Relaxed surfaces of Zn3Si2O7 (P21)

Miller indices refer to the conventional cell with roughly a = 6.3 Å, b = 5.0 Å, c = 18.3 Å, beta = 94.3°. A slab's termination, or an adsorbate's site, needn't be the most stable one. Unless it was free, the lattice is the bulk crystal's, which may come from another functional.

A (103) slab (84 O, 24 Si and 36 Zn atoms), relaxed in r2SCAN:
144
Lattice="5.0554 0 0 0 27.6196 0 0 0 26.9599" pbc="T T F"
O 2.154 6.537 7.01
Zn 2.881 8.194 7.348
O 2.396 14.894 7.343
O 4.616 8.806 7.358
O 2.275 23.354 7.799
Zn 1.819 16.552 7.862
O 0.037 17.061 7.878
O 2.365 4.125 8.255
O 2.235 12.358 8.293
Zn 2.859 25.008 8.309
O 4.639 25.51 8.324
Si 2.028 5.728 8.358
Zn 0.377 12.259 8.536
Si 2.768 13.904 8.52
O 1.853 9.382 8.595
Si 0.235 9.226 8.734
O 2.432 20.811 8.668
O 4.381 13.782 8.804
Zn 4.29 20.722 8.893
O 0.52 5.775 8.986
O 2.814 17.795 9.032
Si 1.904 22.349 8.963
O 2.223 1.6 9.097
Si 4.436 17.635 9.203
O 0.293 22.222 9.244
O 4.707 10.682 9.251
Zn 0.367 1.517 9.382
Si 2.753 3.116 9.446
O 3.049 6.351 9.497
Zn 2.783 10.818 9.491
O 1.854 26.22 9.497
O 5.02 19.138 9.578
O 4.361 3.026 9.688
Si 0.234 26.053 9.665
Zn 1.886 19.283 9.844
O 2.097 14.416 9.949
Si 4.579 6.605 9.961
O 4.92 8.182 9.957
O 4.701 27.55 10.063
Zn 0.207 14.859 10.175
Zn 2.778 0.082 10.313
O 2.58 22.808 10.405
O 4.83 16.709 10.507
Zn 4.468 23.255 10.648
O 2.07 3.563 10.86
O 4.897 25.11 10.956
Zn 0.21 4.081 11.114
O 2.364 11.559 11.261
O 4.798 5.932 11.428
Zn 2.73 13.488 11.55
O 2.267 19.972 11.651
O 4.634 13.838 11.77
Zn 1.966 21.876 12.024
O 2.4 0.783 12.101
O 0.047 22.209 12.233
Zn 0.18 17.295 12.313
Zn 2.718 2.684 12.507
O 2.321 9.22 12.576
O 2.116 17.48 12.576
O 4.636 3.007 12.681
Si 2.098 10.823 12.677
Zn 4.507 25.73 12.76
Si 2.705 18.971 12.863
O 1.812 14.447 13.009
O 4.326 18.872 13.042
O 2.567 25.913 13.005
Zn 0.199 6.566 13.188
O 0.581 11.091 13.177
Si 0.196 14.357 13.186
Si 1.972 27.403 13.316
O 2.129 6.711 13.441
O 4.657 15.833 13.519
O 2.88 22.871 13.461
O 0.352 27.294 13.499
Si 4.499 22.762 13.644
Si 2.724 8.188 13.773
O 3.109 11.454 13.782
Zn 2.726 15.979 13.771
O 1.799 3.673 13.918
O 4.34 8.098 13.951
O 0.04 24.251 13.955
Si 0.177 3.574 14.096
Zn 1.98 24.435 14.2
Si 4.626 11.722 14.283
O 2.108 19.538 14.279
O 4.644 5.065 14.384
O 4.849 13.325 14.384
Zn 0.191 19.861 14.453
Zn 2.707 5.25 14.647
O 2.575 0.336 14.726
Zn 4.494 0.669 14.935
O 4.928 21.762 14.859
O 2.106 8.707 15.19
O 4.795 2.573 15.309
Zn 0.202 9.057 15.41
O 2.27 16.613 15.532
O 4.891 10.986 15.699
Zn 2.738 18.464 15.846
O 2.369 25.055 16.004
O 4.597 18.982 16.1
Zn 1.94 26.909 16.311
O 2.302 5.836 16.453
Zn 0.25 22.463 16.647
O 0.053 27.356 16.555
Zn 2.734 7.686 16.785
O 2.174 22.614 16.896
O 4.625 8.129 17.011
O 2.392 14.363 17.003
Si 2.051 15.94 16.999
Zn 4.413 3.262 17.116
O 1.834 19.519 17.272
Si 2.762 24.111 17.295
O 2.492 3.407 17.382
Zn 0.255 11.727 17.469
O 0.521 16.194 17.463
Si 0.226 19.429 17.514
O 4.382 23.944 17.463
Zn 2.895 21.028 17.578
O 2.821 0.323 17.715
O 2.18 11.863 17.709
Si 1.908 4.91 17.756
O 0.287 4.75 17.927
O 4.751 20.945 17.863
Si 4.432 0.196 17.997
O 3.047 16.77 17.974
Zn 1.763 1.823 18.067
O 1.853 8.763 18.156
Si 2.763 13.318 18.226
O 4.959 1.734 18.292
Si 0.24 8.641 18.439
Zn 2.905 10.286 18.424
O 4.381 13.163 18.365
Si 4.556 16.817 18.602
O 2.112 24.654 18.636
O 4.763 10.187 18.667
O 4.892 18.42 18.705
Zn 0.332 25.156 18.65
O 2.565 5.484 19.082
Zn 4.346 5.993 19.098
O 4.803 26.811 19.16
O 4.923 7.651 19.617
O 2.089 13.738 19.602
Zn 0.354 14.351 19.612
O 4.681 16.008 19.95

A (103) slab (84 O, 24 Si and 36 Zn atoms), relaxed in r2SCAN with the first 51 atoms held:
144
Lattice="5.0554 0 0 0 27.6196 0 0 0 26.8238" pbc="T T F"
Zn 2.724 8.461 11.199
O 2.287 14.927 11.298
O 4.638 8.781 11.387
Zn 1.976 16.83 11.634
O 2.408 23.336 11.715
O 0.051 17.146 11.807
Zn 0.195 12.214 11.931
Zn 2.719 25.232 12.067
O 2.319 4.163 12.154
O 2.122 12.421 12.209
O 4.644 25.535 12.234
Si 2.077 5.763 12.276
Zn 4.496 20.64 12.337
Si 2.716 13.913 12.496
O 2.569 20.836 12.605
Zn 0.197 1.44 12.709
O 0.545 6.004 12.745
O 1.813 9.407 12.658
O 4.337 13.784 12.66
Si 0.195 9.294 12.811
Si 1.977 22.325 12.915
O 2.122 1.632 12.987
O 2.884 17.815 13.061
O 0.356 22.2 13.079
O 4.65 10.764 13.152
Si 4.504 17.691 13.224
Si 2.723 3.102 13.329
O 3.073 6.392 13.395
Zn 2.725 10.956 13.431
O 4.341 2.988 13.482
O 0.041 19.179 13.535
O 1.809 26.231 13.48
Si 0.189 26.103 13.643
Zn 1.969 19.375 13.802
Si 4.604 6.633 13.864
O 2.116 14.48 13.906
O 4.65 27.594 13.931
O 4.847 8.232 13.986
Zn 0.191 14.783 14.073
Zn 2.723 0.181 14.209
O 2.579 22.87 14.332
O 4.936 16.679 14.425
Zn 4.504 23.185 14.506
O 2.11 3.614 14.753
O 4.815 25.088 14.842
Zn 0.197 3.934 14.941
O 2.353 11.617 15.215
O 4.88 5.853 15.252
Zn 2.724 13.536 15.526
O 2.287 20.002 15.625
O 4.638 13.856 15.714
O 2.628 9.635 6.957
O 2.254 18.27 7.426
Zn 1.986 11.267 7.541
O 0.195 11.785 7.538
O 1.001 2.382 7.584
O 2.295 7.065 7.903
Zn 2.673 19.981 7.921
O 4.456 20.509 7.873
O 2 27.105 7.903
Zn 0.443 6.763 8.022
O 4.732 5.015 8.112
Si 2.872 8.596 8.133
O 2.526 15.719 8.343
Si 1.389 0.978 8.353
O 4.469 8.315 8.485
O 1.921 24.389 8.528
Si 0.581 3.703 8.606
O 2.949 12.638 8.629
Zn 4.381 15.549 8.588
Si 1.952 17.249 8.6
Si 4.568 12.431 8.822
Zn 0.078 24.171 8.795
O 4.96 0.545 8.879
O 0.342 17.091 8.89
Si 2.464 25.893 8.947
O 1.671 21.319 8.986
Zn 3.047 5.639 9.147
O 4.069 25.678 9.131
O 1.931 4.189 9.21
O 0.102 13.946 9.162
Si 0.057 21.089 9.192
O 2.464 1.391 9.497
O 2.169 9.229 9.496
Zn 2.015 14.126 9.482
O 4.484 22.588 9.556
O 4.631 2.997 9.718
Zn 0.254 9.621 9.728
Si 4.027 1.519 9.843
Zn 2.558 22.819 9.812
O 2.607 17.778 10.024
O 4.923 11.51 10.134
Zn 4.503 18.212 10.219
O 1.884 26.181 10.445
O 4.822 20.12 10.491
Zn 0 26.641 10.633
O 2.443 6.519 10.883
O 4.316 0.757 11.233
Zn 1.946 21.88 15.908
O 2.341 0.759 16.022
O 0.035 22.255 16.147
Zn 2.758 2.624 16.342
Zn 0.178 17.156 16.297
O 4.659 3.013 16.569
O 2.368 9.293 16.567
Si 2.052 10.883 16.633
O 2.075 17.471 16.557
Zn 4.439 25.831 16.632
Si 2.685 18.926 16.789
O 2.517 25.938 16.9
Zn 0.271 6.641 17
O 1.819 14.442 17
O 4.303 18.819 17.013
O 0.508 11.121 17.069
O 2.2 6.769 17.193
Si 0.202 14.314 17.157
Si 1.938 27.443 17.308
O 2.821 22.858 17.355
O 4.638 15.781 17.518
O 0.318 27.279 17.479
Si 4.443 22.767 17.585
O 1.883 3.674 17.727
O 3.021 11.602 17.707
Zn 1.786 24.401 17.655
Si 2.77 8.221 17.751
O 4.39 8.069 17.887
O 4.977 24.295 17.851
Si 0.267 3.552 17.993
Zn 2.924 5.221 17.956
Zn 0.187 20.119 18.002
O 4.78 5.09 18.211
Si 4.555 11.695 18.249
Zn 2.798 15.604 18.182
O 2.035 19.518 18.229
O 4.825 13.309 18.347
O 2.604 0.337 18.652
Zn 4.361 0.916 18.655
O 4.866 21.744 18.731
O 4.962 2.557 19.174
O 2.097 8.558 19.151
Zn 0.38 9.219 19.178
Zn 2.123 18.002 19.283
O 4.758 10.874 19.584
O 2.384 16.389 19.807

A (001) slab (28 O, 8 Si and 12 Zn atoms), relaxed in r2SCAN with the first 21 atoms held:
48
Lattice="5.0554 0 0 0 6.6694 0 0 0 30.1259" pbc="T T F"
O 4.88 1.658 11.811
Si 2.723 4.986 12.133
O 4.341 4.998 12.323
Zn 0.197 3.319 12.74
O 2.122 3.645 12.827
Zn 0.197 6.665 12.82
O 2.11 6.299 12.884
O 4.65 2.997 14.62
O 4.644 0.329 14.665
Zn 2.723 3.334 14.698
Zn 2.719 6.659 14.735
O 1.809 1.667 15.161
Si 0.189 1.675 15.369
O 2.408 4.988 15.697
O 4.815 1.681 16.94
Si 1.977 4.997 17.267
O 0.356 5.009 17.472
Zn 4.504 0.014 17.919
Zn 4.496 3.341 17.92
O 2.569 3.663 17.996
O 2.579 6.332 17.991
O 4.683 1.382 6.991
O 4.696 4.11 7.149
Zn 2.899 1.078 7.316
O 1.868 2.701 7.447
Zn 2.899 4.313 7.493
Si 0.23 2.715 7.657
O 2.307 6.04 8.04
O 4.994 2.634 9.311
Si 2.073 6.343 9.62
O 0.545 0.103 9.88
O 3.092 0.903 9.974
Si 4.642 1.369 10.236
O 2.37 5.039 10.536
O 0.045 0.331 19.809
O 0.04 3.014 19.812
Zn 1.981 3.366 19.872
Zn 1.985 6.637 19.865
O 2.86 1.667 20.22
Si 4.459 1.671 20.485
O 2.391 5.004 20.805
O 4.793 1.67 22.09
Si 2.654 5.004 22.451
Zn 0.251 3.392 22.74
O 4.286 5.005 22.737
Zn 0.251 6.617 22.74
O 2.057 3.629 23.028
O 2.057 6.379 23.028
